Relaxed surfaces of TmTa2Sn2Pt15 (P4/mmm)

Miller indices refer to the conventional cell with roughly a = 4.0 Å, c = 20.1 Å. A slab's termination, or an adsorbate's site, needn't be the most stable one. Unless it was free, the lattice is the bulk crystal's, which may come from another functional.

A (001) slab (15 Pt, 2 Sn, 2 Ta and 1 Tm atoms), relaxed in r2SCAN with the first 12 atoms held:
20
Lattice="4.0068 0 0 0 4.0068 0 0 0 33.347" pbc="T T F"
Sn 0 0 11.707
Pt 2.003 2.003 11.799
Pt 2.003 0 13.866
Pt 0 2.003 13.866
Ta 0 0 15.766
Pt 2.003 2.003 15.757
Pt 2.003 0 17.671
Pt 0 2.003 17.671
Tm 0 0 19.781
Pt 2.003 2.003 19.781
Pt 2.003 0 21.892
Pt 0 2.003 21.892
Sn 0 0 7.503
Pt 2.003 2.003 7.819
Pt 2.003 0 9.744
Pt 0 2.003 9.744
Pt 2.003 2.003 23.795
Ta 0 0 23.871
Pt 2.003 0 25.643
Pt 0 2.003 25.643

A (001) slab with H added as an adsorbate (1 H, 30 Pt, 4 Sn, 4 Ta and 2 Tm atoms), relaxed in r2SCAN with the first 32 atoms held:
41
Lattice="4.0068 4.0068 0 -4.0068 4.0068 0 0 0 33.347" pbc="T T F"
Pt 0 2.003 6.454
Pt -2.003 4.007 6.454
Pt 2.003 4.007 6.454
Pt 0 6.01 6.454
Ta 0 0 8.226
Ta 0 4.007 8.226
Pt -2.003 2.003 8.302
Pt 2.003 2.003 8.302
Pt 0 2.003 10.205
Pt -2.003 4.007 10.205
Pt 2.003 4.007 10.205
Pt 0 6.01 10.205
Tm 0 0 12.316
Pt -2.003 2.003 12.316
Pt 2.003 2.003 12.316
Tm 0 4.007 12.316
Pt 0 2.003 14.426
Pt -2.003 4.007 14.426
Pt 2.003 4.007 14.426
Pt 0 6.01 14.426
Ta 0 0 16.331
Pt -2.003 2.003 16.34
Pt 2.003 2.003 16.34
Ta 0 4.007 16.331
Pt 0 2.003 18.231
Pt -2.003 4.007 18.231
Pt 2.003 4.007 18.231
Pt 0 6.01 18.231
Pt -2.003 2.003 20.298
Pt 2.003 2.003 20.298
Sn 0 0 20.39
Sn 0 4.007 20.39
Pt 0.019 2.003 22.361
Pt -2.003 4.026 22.361
Pt 2.003 3.988 22.361
Pt -0.019 6.01 22.361
Pt -2.003 2.004 24.247
Sn 0.001 0.001 24.536
Pt 2.005 2.005 24.469
Sn 0 4.007 24.536
H 2 2 26.052

A (001) slab with H added as an adsorbate (1 H, 30 Pt, 4 Sn, 4 Ta and 2 Tm atoms), relaxed in r2SCAN with the first 32 atoms held:
41
Lattice="4.0068 4.0068 0 -4.0068 4.0068 0 0 0 33.347" pbc="T T F"
Sn 0 0 6.253
Sn 0 4.007 6.253
Pt -2.003 2.003 6.569
Pt 2.003 2.003 6.569
Pt 0 2.003 8.494
Pt -2.003 4.007 8.494
Pt 2.003 4.007 8.494
Pt 0 6.01 8.494
Sn 0 0 10.457
Pt -2.003 2.003 10.549
Pt 2.003 2.003 10.549
Sn 0 4.007 10.457
Pt 0 2.003 12.616
Pt -2.003 4.007 12.616
Pt 2.003 4.007 12.616
Pt 0 6.01 12.616
Ta 0 0 14.516
Pt -2.003 2.003 14.507
Pt 2.003 2.003 14.507
Ta 0 4.007 14.516
Pt 0 2.003 16.421
Pt -2.003 4.007 16.421
Pt 2.003 4.007 16.421
Pt 0 6.01 16.421
Tm 0 0 18.531
Pt -2.003 2.003 18.531
Pt 2.003 2.003 18.531
Tm 0 4.007 18.531
Pt 0 2.003 20.642
Pt -2.003 4.007 20.642
Pt 2.003 4.007 20.642
Pt 0 6.01 20.642
Pt -1.988 1.988 22.532
Pt 1.961 2.046 22.54
Ta -3.998 3.998 22.605
Ta 0.002 4.005 22.659
Pt 0.033 1.941 24.45
Pt -2.002 4.002 24.387
Pt 2.065 3.974 24.45
Pt 0.005 6.009 24.387
H -1.153 1.153 25.509

A (001) slab with S added as an adsorbate (30 Pt, 1 S, 4 Sn, 4 Ta and 2 Tm atoms), relaxed in r2SCAN with the first 32 atoms held:
41
Lattice="4.0068 4.0068 0 -4.0068 4.0068 0 0 0 33.347" pbc="T T F"
Sn 0 0 6.253
Sn 0 4.007 6.253
Pt -2.003 2.003 6.569
Pt 2.003 2.003 6.569
Pt 0 2.003 8.494
Pt -2.003 4.007 8.494
Pt 2.003 4.007 8.494
Pt 0 6.01 8.494
Sn 0 0 10.457
Pt -2.003 2.003 10.549
Pt 2.003 2.003 10.549
Sn 0 4.007 10.457
Pt 0 2.003 12.616
Pt -2.003 4.007 12.616
Pt 2.003 4.007 12.616
Pt 0 6.01 12.616
Ta 0 0 14.516
Pt -2.003 2.003 14.507
Pt 2.003 2.003 14.507
Ta 0 4.007 14.516
Pt 0 2.003 16.421
Pt -2.003 4.007 16.421
Pt 2.003 4.007 16.421
Pt 0 6.01 16.421
Tm 0 0 18.531
Pt -2.003 2.003 18.531
Pt 2.003 2.003 18.531
Tm 0 4.007 18.531
Pt 0 2.003 20.642
Pt -2.003 4.007 20.642
Pt 2.003 4.007 20.642
Pt 0 6.01 20.642
Pt 2.003 2.003 22.451
Ta 0 0 22.605
Pt -2.003 2.003 22.61
Ta 0 4.007 22.605
Pt 0.009 2.003 24.439
Pt -2.004 4.016 24.439
Pt 2.003 3.997 24.441
Pt -0.01 6.01 24.441
S 2.002 2.002 25.817

A (001) slab (30 Pt, 4 Sn, 4 Ta and 2 Tm atoms), relaxed in HSE06+D4 with the first 32 atoms held:
40
Lattice="4.0068 4.0068 0 -4.0068 4.0068 0 0 0 33.347" pbc="T T F"
Pt 0 2.003 6.454
Pt -2.003 4.007 6.454
Pt 2.003 4.007 6.454
Pt 0 6.01 6.454
Ta 0 0 8.226
Ta 0 4.007 8.226
Pt -2.003 2.003 8.302
Pt 2.003 2.003 8.302
Pt 0 2.003 10.205
Pt -2.003 4.007 10.205
Pt 2.003 4.007 10.205
Pt 0 6.01 10.205
Tm 0 0 12.316
Pt -2.003 2.003 12.316
Pt 2.003 2.003 12.316
Tm 0 4.007 12.316
Pt 0 2.003 14.426
Pt -2.003 4.007 14.426
Pt 2.003 4.007 14.426
Pt 0 6.01 14.426
Ta 0 0 16.331
Pt -2.003 2.003 16.34
Pt 2.003 2.003 16.34
Ta 0 4.007 16.331
Pt 0 2.003 18.231
Pt -2.003 4.007 18.231
Pt 2.003 4.007 18.231
Pt 0 6.01 18.231
Pt -2.003 2.003 20.298
Pt 2.003 2.003 20.298
Sn 0 0 20.39
Sn 0 4.007 20.39
Pt 0 2.003 22.312
Pt -2.003 4.007 22.312
Pt 2.003 4.007 22.312
Pt 0 6.01 22.312
Pt -2.003 2.003 24.244
Pt 2.003 2.003 24.244
Sn 0 0 24.479
Sn 0 4.007 24.479

A (001) slab with H added as an adsorbate (1 H, 30 Pt, 4 Sn, 4 Ta and 2 Tm atoms), relaxed in HSE06+D4 with the first 32 atoms held:
41
Lattice="4.0068 4.0068 0 -4.0068 4.0068 0 0 0 33.347" pbc="T T F"
Pt 0 2.003 6.454
Pt -2.003 4.007 6.454
Pt 2.003 4.007 6.454
Pt 0 6.01 6.454
Ta 0 0 8.226
Ta 0 4.007 8.226
Pt -2.003 2.003 8.302
Pt 2.003 2.003 8.302
Pt 0 2.003 10.205
Pt -2.003 4.007 10.205
Pt 2.003 4.007 10.205
Pt 0 6.01 10.205
Tm 0 0 12.316
Pt -2.003 2.003 12.316
Pt 2.003 2.003 12.316
Tm 0 4.007 12.316
Pt 0 2.003 14.426
Pt -2.003 4.007 14.426
Pt 2.003 4.007 14.426
Pt 0 6.01 14.426
Ta 0 0 16.331
Pt -2.003 2.003 16.34
Pt 2.003 2.003 16.34
Ta 0 4.007 16.331
Pt 0 2.003 18.231
Pt -2.003 4.007 18.231
Pt 2.003 4.007 18.231
Pt 0 6.01 18.231
Pt -2.003 2.003 20.298
Pt 2.003 2.003 20.298
Sn 0 0 20.39
Sn 0 4.007 20.39
Pt 0.018 2.003 22.314
Pt -2.003 4.025 22.314
Pt 2.003 3.989 22.314
Pt -0.018 6.01 22.314
Pt -2.003 2.003 24.192
Sn 0.001 0.001 24.422
Pt 2.004 2.004 24.412
Sn 0 4.007 24.422
H 2.001 2.001 25.992

A (001) slab (30 Pt, 4 Sn, 4 Ta and 2 Tm atoms), relaxed in HSE06+D4 with the first 32 atoms held:
40
Lattice="4.0068 4.0068 0 -4.0068 4.0068 0 0 0 33.347" pbc="T T F"
Sn 0 0 6.253
Sn 0 4.007 6.253
Pt -2.003 2.003 6.569
Pt 2.003 2.003 6.569
Pt 0 2.003 8.494
Pt -2.003 4.007 8.494
Pt 2.003 4.007 8.494
Pt 0 6.01 8.494
Sn 0 0 10.457
Pt -2.003 2.003 10.549
Pt 2.003 2.003 10.549
Sn 0 4.007 10.457
Pt 0 2.003 12.616
Pt -2.003 4.007 12.616
Pt 2.003 4.007 12.616
Pt 0 6.01 12.616
Ta 0 0 14.516
Pt -2.003 2.003 14.507
Pt 2.003 2.003 14.507
Ta 0 4.007 14.516
Pt 0 2.003 16.421
Pt -2.003 4.007 16.421
Pt 2.003 4.007 16.421
Pt 0 6.01 16.421
Tm 0 0 18.531
Pt -2.003 2.003 18.531
Pt 2.003 2.003 18.531
Tm 0 4.007 18.531
Pt 0 2.003 20.642
Pt -2.003 4.007 20.642
Pt 2.003 4.007 20.642
Pt 0 6.01 20.642
Pt -2.003 2.003 22.518
Pt 2.003 2.003 22.518
Ta 0 0 22.579
Ta 0 4.007 22.579
Pt 0 2.003 24.335
Pt -2.003 4.007 24.335
Pt 2.003 4.007 24.335
Pt 0 6.01 24.335

A (001) slab with S added as an adsorbate (30 Pt, 1 S, 4 Sn, 4 Ta and 2 Tm atoms), relaxed in HSE06+D4 with the first 32 atoms held:
41
Lattice="4.0068 4.0068 0 -4.0068 4.0068 0 0 0 33.347" pbc="T T F"
Sn 0 0 6.253
Sn 0 4.007 6.253
Pt -2.003 2.003 6.569
Pt 2.003 2.003 6.569
Pt 0 2.003 8.494
Pt -2.003 4.007 8.494
Pt 2.003 4.007 8.494
Pt 0 6.01 8.494
Sn 0 0 10.457
Pt -2.003 2.003 10.549
Pt 2.003 2.003 10.549
Sn 0 4.007 10.457
Pt 0 2.003 12.616
Pt -2.003 4.007 12.616
Pt 2.003 4.007 12.616
Pt 0 6.01 12.616
Ta 0 0 14.516
Pt -2.003 2.003 14.507
Pt 2.003 2.003 14.507
Ta 0 4.007 14.516
Pt 0 2.003 16.421
Pt -2.003 4.007 16.421
Pt 2.003 4.007 16.421
Pt 0 6.01 16.421
Tm 0 0 18.531
Pt -2.003 2.003 18.531
Pt 2.003 2.003 18.531
Tm 0 4.007 18.531
Pt 0 2.003 20.642
Pt -2.003 4.007 20.642
Pt 2.003 4.007 20.642
Pt 0 6.01 20.642
Pt 2.003 2.003 22.42
Ta 0 0 22.556
Pt -2.003 2.003 22.575
Ta 0 4.007 22.556
Pt 0.012 2.003 24.383
Pt -2.003 4.019 24.383
Pt 2.003 3.995 24.383
Pt -0.012 6.01 24.383
S 2.003 2.003 25.716
